Relaxed structures: R-3m PtCoO2(0001) on R-3m RbLaS2(0001)

9 cells of PtCoO2(0001) on 4 of RbLaS2(0001), with [2-1-10] along [1-210]; the film is strained by +1.7% and +1.7% in the plane and −0.4% along its normal. The learned potential PET-MAD placed the film on the substrate, for up to three pairs of terminations. DFT then relaxed up to 6 Å on each side of the interface, with the rest of the substrate held and the rest of the film rigid, and the same atoms of each slab alone.

The interface (18 Co, 12 La, 36 O, 18 Pt, 12 Rb and 24 S atoms), relaxed in r2SCAN+rVV10:
120
Lattice="-8.5906 0 0 4.2953 -7.4397 0 0 0 48" pbc="T T F"
Rb -2.185 -3.741 6.739
Rb -4.333 -0.021 6.739
S -0.038 -4.979 8.691
S -2.186 -1.259 8.691
S -4.275 -4.946 8.753
S -6.423 -1.226 8.753
La 2.159 -6.192 10.197
La 0.011 -2.472 10.197
La -2.172 -6.21 10.282
La -4.32 -2.49 10.282
S 0.022 -7.424 11.772
S -2.126 -3.704 11.772
S 2.119 -3.734 11.765
S -0.028 -0.014 11.765
Rb -4.295 -4.96 14.006
Rb 0 -4.96 14.006
Rb -6.443 -1.24 14.006
Rb -2.148 -1.24 14.006
S -2.148 -6.2 16.282
S 2.148 -6.2 16.282
S -4.295 -2.48 16.282
S 0 -2.48 16.282
La -2.148 -3.72 17.809
La 2.148 -3.72 17.809
La -4.295 0 17.809
La 0 0 17.809
S -4.295 -4.96 19.336
S 0 -4.96 19.336
S -6.443 -1.24 19.336
S -2.148 -1.24 19.336
Rb -2.148 -6.2 21.613
Rb 2.148 -6.2 21.613
Rb -4.295 -2.48 21.613
Rb 0 -2.48 21.613
S -2.178 -3.736 23.834
S -4.304 -0.006 23.814
S -4.258 -7.409 23.864
S -6.399 -3.701 23.866
La 0.014 -4.954 25.346
La -2.133 -1.233 25.346
La -4.295 -4.963 25.503
La -6.419 -1.229 25.451
S 2.096 -6.236 26.808
S 0.002 -2.485 26.754
S -2.08 -6.159 26.865
S -4.22 -2.451 26.865
Rb -1.856 -3.566 29.197
Rb -4.407 -0.077 29.174
O -4.54 -6.8 31.531
O -1.666 -6.799 31.516
O 1.188 -6.801 31.524
O -5.971 -4.322 31.53
O -3.11 -4.322 31.527
O -0.248 -4.322 31.505
O -7.403 -1.841 31.521
O -4.532 -1.833 31.515
O -1.679 -1.842 31.507
Co -4.544 -5.149 32.407
Co -1.675 -5.148 32.426
Co 1.191 -5.143 32.408
Co -5.973 -2.667 32.403
Co -3.109 -2.665 32.426
Co -0.241 -2.665 32.408
Co -7.404 -0.188 32.404
Co -4.538 -0.186 32.441
Co -1.671 -0.186 32.409
O -3.108 -5.977 33.384
O -0.24 -5.967 33.389
O 2.619 -5.974 33.382
O -4.541 -3.493 33.384
O -1.671 -3.492 33.385
O 1.188 -3.493 33.379
O -5.973 -1.016 33.385
O -3.1 -1.014 33.389
O -0.242 -1.015 33.379
Pt -3.105 -5.977 35.362
Pt -0.238 -5.97 35.365
Pt 2.623 -5.975 35.362
Pt -4.537 -3.494 35.362
Pt -1.671 -3.494 35.363
Pt 1.192 -3.494 35.36
Pt -5.97 -1.017 35.363
Pt -3.1 -1.016 35.365
Pt -0.239 -1.014 35.36
O -3.102 -5.974 37.371
O -0.239 -5.974 37.371
O 2.625 -5.974 37.371
O -4.534 -3.494 37.371
O -1.67 -3.494 37.371
O 1.193 -3.494 37.371
O -5.966 -1.015 37.371
O -3.102 -1.015 37.371
O -0.239 -1.015 37.371
Co -4.533 -6.801 38.314
Co -1.67 -6.801 38.314
Co 1.194 -6.801 38.314
Co -5.965 -4.321 38.314
Co -3.102 -4.321 38.314
Co -0.238 -4.321 38.314
Co -7.397 -1.841 38.314
Co -4.533 -1.841 38.314
Co -1.67 -1.841 38.314
O -4.534 -5.148 39.234
O -1.671 -5.148 39.234
O 1.193 -5.148 39.234
O -5.966 -2.668 39.234
O -3.102 -2.668 39.234
O -0.239 -2.668 39.234
O -7.398 -0.188 39.234
O -4.534 -0.188 39.234
O -1.671 -0.188 39.234
Pt -4.551 -5.138 41.312
Pt -1.688 -5.138 41.312
Pt 1.176 -5.138 41.312
Pt -5.983 -2.658 41.312
Pt -3.119 -2.658 41.312
Pt -0.256 -2.658 41.312
Pt -7.415 -0.178 41.312
Pt -4.551 -0.178 41.312
Pt -1.688 -0.178 41.312

The strained slab of R-3m PtCoO2(0001) alone (18 Co, 36 O and 18 Pt atoms), relaxed in r2SCAN+rVV10:
72
Lattice="-8.5906 0 0 4.2953 -7.4397 0 0 0 23.04" pbc="T T F"
O -4.521 -6.793 6.62
O -1.658 -6.793 6.62
O 1.206 -6.793 6.62
O -5.953 -4.313 6.62
O -3.09 -4.313 6.62
O -0.226 -4.313 6.62
O -7.385 -1.833 6.62
O -4.521 -1.833 6.62
O -1.658 -1.833 6.62
Co -4.522 -5.14 7.488
Co -1.658 -5.14 7.488
Co 1.205 -5.14 7.488
Co -5.954 -2.659 7.488
Co -3.09 -2.66 7.488
Co -0.226 -2.66 7.488
Co -7.385 -0.18 7.488
Co -4.522 -0.18 7.488
Co -1.658 -0.18 7.488
O -3.089 -5.967 8.468
O -0.225 -5.967 8.468
O 2.638 -5.967 8.468
O -4.521 -3.487 8.468
O -1.657 -3.487 8.468
O 1.206 -3.487 8.468
O -5.953 -1.007 8.468
O -3.089 -1.007 8.468
O -0.226 -1.007 8.468
Pt -3.088 -5.969 10.447
Pt -0.225 -5.969 10.447
Pt 2.639 -5.969 10.447
Pt -4.52 -3.489 10.447
Pt -1.657 -3.489 10.447
Pt 1.207 -3.489 10.447
Pt -5.952 -1.009 10.447
Pt -3.089 -1.009 10.447
Pt -0.225 -1.009 10.447
O -3.09 -5.97 12.453
O -0.226 -5.97 12.453
O 2.638 -5.97 12.453
O -4.521 -3.49 12.453
O -1.658 -3.49 12.453
O 1.206 -3.49 12.453
O -5.953 -1.01 12.453
O -3.09 -1.01 12.453
O -0.226 -1.01 12.453
Co -4.521 -6.796 13.397
Co -1.657 -6.796 13.397
Co 1.206 -6.796 13.397
Co -5.953 -4.316 13.397
Co -3.089 -4.316 13.397
Co -0.225 -4.316 13.397
Co -7.384 -1.837 13.397
Co -4.521 -1.837 13.397
Co -1.657 -1.837 13.397
O -4.521 -5.144 14.316
O -1.658 -5.144 14.316
O 1.206 -5.144 14.316
O -5.953 -2.664 14.316
O -3.09 -2.664 14.316
O -0.226 -2.664 14.316
O -7.385 -0.184 14.316
O -4.521 -0.184 14.316
O -1.658 -0.184 14.316
Pt -4.538 -5.133 16.394
Pt -1.675 -5.133 16.394
Pt 1.189 -5.133 16.394
Pt -5.97 -2.653 16.394
Pt -3.106 -2.653 16.394
Pt -0.243 -2.653 16.394
Pt -7.402 -0.174 16.394
Pt -4.538 -0.174 16.394
Pt -1.675 -0.174 16.394

The interface (18 Co, 12 La, 36 O, 18 Pt, 12 Rb and 24 S atoms), relaxed in r2SCAN+rVV10:
120
Lattice="-8.5906 0 0 4.2953 -7.4397 0 0 0 50.4" pbc="T T F"
Rb -2.185 -3.741 7.612
Rb -4.333 -0.021 7.612
S -0.038 -4.979 9.564
S -4.275 -4.946 9.626
S -2.186 -1.259 9.564
S -6.423 -1.226 9.626
La 2.159 -6.192 11.07
La 0.011 -2.472 11.07
La -2.172 -6.21 11.155
La -4.32 -2.49 11.155
S 0.022 -7.424 12.645
S -2.126 -3.704 12.645
S 2.119 -3.734 12.638
S -0.028 -0.014 12.638
Rb -4.295 -4.96 14.879
Rb 0 -4.96 14.879
Rb -6.443 -1.24 14.879
Rb -2.148 -1.24 14.879
S -2.148 -6.2 17.155
S 2.148 -6.2 17.155
S -4.295 -2.48 17.155
S 0 -2.48 17.155
La -2.148 -3.72 18.682
La 2.148 -3.72 18.682
La -4.295 0 18.682
La 0 0 18.682
S -4.295 -4.96 20.209
S 0 -4.96 20.209
S -6.443 -1.24 20.209
S -2.148 -1.24 20.209
Rb -2.148 -6.2 22.486
Rb 2.148 -6.2 22.486
Rb -4.295 -2.48 22.486
Rb 0 -2.48 22.486
S -2.164 -3.731 24.717
S -4.317 -0.014 24.726
S -4.255 -7.42 24.754
S -6.404 -3.697 24.753
La 0.019 -4.949 26.228
La -2.127 -1.232 26.23
La -4.29 -4.959 26.34
La -6.447 -1.245 26.357
S 2.134 -6.211 27.706
S -0.034 -2.505 27.725
S -2.087 -6.17 27.791
S -4.235 -2.45 27.792
Rb 0.13 -7.366 29.866
Rb -2.103 -3.705 29.919
Pt -1.833 -5.486 33.016
Pt 0.839 -5.234 33.043
Pt -3.445 -2.759 33.019
Pt -0.413 -2.828 33.036
Pt -1.831 -0.481 33.041
Pt -4.787 -0.423 33.04
Pt -4.705 -5.335 33.067
Pt -6.147 -2.909 33.057
Pt -7.683 -0.352 33.054
O -4.749 -5.354 35.096
O 0.986 -5.362 35.108
O -1.886 -5.338 35.124
O -6.181 -2.871 35.1
O -3.299 -2.883 35.123
O -0.465 -2.884 35.116
O -7.604 -0.395 35.099
O -4.747 -0.389 35.127
O -1.891 -0.386 35.106
Co 2.409 -6.182 36.045
Co 0.979 -3.701 36.05
Co -0.452 -1.222 36.049
Co -3.31 -6.177 36.05
Co -0.45 -6.18 36.06
Co -4.741 -3.7 36.05
Co -1.885 -3.702 36.06
Co -6.178 -1.22 36.051
Co -3.313 -1.219 36.058
O -1.887 -7.007 37.008
O 0.984 -7.005 37.008
O 3.845 -7.009 37.002
O -3.321 -4.53 37.009
O -0.444 -4.526 37.01
O 2.413 -4.526 37.003
O -4.748 -2.05 37.008
O -1.878 -2.04 37.009
O 0.978 -2.048 37.002
Pt -1.885 -7.003 39.012
Pt 0.979 -7.003 39.012
Pt 3.842 -7.003 39.012
Pt -3.317 -4.523 39.012
Pt -0.453 -4.523 39.012
Pt 2.41 -4.523 39.012
Pt -4.748 -2.043 39.012
Pt -1.885 -2.043 39.012
Pt 0.978 -2.043 39.012
O -1.889 -6.997 40.982
O 0.974 -6.997 40.982
O 3.838 -6.997 40.982
O -3.321 -4.517 40.982
O -0.458 -4.517 40.982
O 2.406 -4.517 40.982
O -4.753 -2.037 40.982
O -1.889 -2.037 40.982
O 0.974 -2.037 40.982
Co -4.753 -5.346 41.96
Co -1.89 -5.346 41.96
Co 0.974 -5.346 41.96
Co -6.185 -2.866 41.96
Co -3.321 -2.866 41.96
Co -0.458 -2.866 41.96
Co -7.617 -0.386 41.96
Co -4.753 -0.386 41.96
Co -1.89 -0.386 41.96
O -3.321 -6.173 42.812
O -0.458 -6.173 42.812
O 2.406 -6.173 42.812
O -4.753 -3.693 42.812
O -1.89 -3.693 42.812
O 0.974 -3.693 42.812
O -6.185 -1.213 42.812
O -3.321 -1.213 42.812
O -0.458 -1.213 42.812

The strained slab of R-3m PtCoO2(0001) alone (18 Co, 36 O and 18 Pt atoms), relaxed in r2SCAN+rVV10:
72
Lattice="-8.5906 0 0 4.2953 -7.4397 0 0 0 23.04" pbc="T T F"
Pt -4.753 -5.344 6.652
Pt -1.889 -5.345 6.652
Pt 0.974 -5.345 6.652
Pt -6.184 -2.865 6.652
Pt -3.321 -2.865 6.652
Pt -0.458 -2.865 6.652
Pt -7.616 -0.385 6.652
Pt -4.753 -0.385 6.652
Pt -1.889 -0.385 6.652
O -4.739 -5.353 8.692
O -1.876 -5.353 8.692
O 0.988 -5.353 8.692
O -6.171 -2.873 8.692
O -3.307 -2.873 8.692
O -0.444 -2.873 8.692
O -7.603 -0.393 8.692
O -4.739 -0.393 8.692
O -1.876 -0.393 8.692
Co -3.306 -6.18 9.636
Co -0.443 -6.18 9.636
Co 2.421 -6.18 9.636
Co -4.738 -3.7 9.636
Co -1.875 -3.7 9.636
Co 0.989 -3.7 9.636
Co -6.17 -1.221 9.636
Co -3.306 -1.221 9.636
Co -0.443 -1.221 9.636
O -1.875 -7.006 10.589
O 0.988 -7.006 10.589
O 3.852 -7.006 10.589
O -3.307 -4.526 10.589
O -0.444 -4.527 10.589
O 2.42 -4.526 10.589
O -4.739 -2.047 10.589
O -1.875 -2.046 10.589
O 0.988 -2.046 10.589
Pt -1.88 -7.005 12.595
Pt 0.983 -7.005 12.595
Pt 3.847 -7.005 12.595
Pt -3.312 -4.525 12.595
Pt -0.448 -4.525 12.595
Pt 2.415 -4.525 12.595
Pt -4.744 -2.045 12.595
Pt -1.88 -2.045 12.595
Pt 0.984 -2.045 12.595
O -1.884 -6.998 14.565
O 0.979 -6.998 14.565
O 3.843 -6.998 14.565
O -3.316 -4.519 14.565
O -0.453 -4.519 14.565
O 2.411 -4.519 14.565
O -4.748 -2.039 14.565
O -1.884 -2.039 14.565
O 0.979 -2.039 14.565
Co -4.748 -5.347 15.543
Co -1.885 -5.347 15.543
Co 0.979 -5.347 15.543
Co -6.18 -2.867 15.543
Co -3.316 -2.867 15.543
Co -0.453 -2.867 15.543
Co -7.612 -0.387 15.543
Co -4.748 -0.387 15.543
Co -1.885 -0.387 15.543
O -3.316 -6.174 16.395
O -0.453 -6.174 16.395
O 2.411 -6.174 16.395
O -4.748 -3.694 16.395
O -1.885 -3.694 16.395
O 0.979 -3.694 16.395
O -6.18 -1.214 16.395
O -3.316 -1.214 16.395
O -0.453 -1.214 16.395
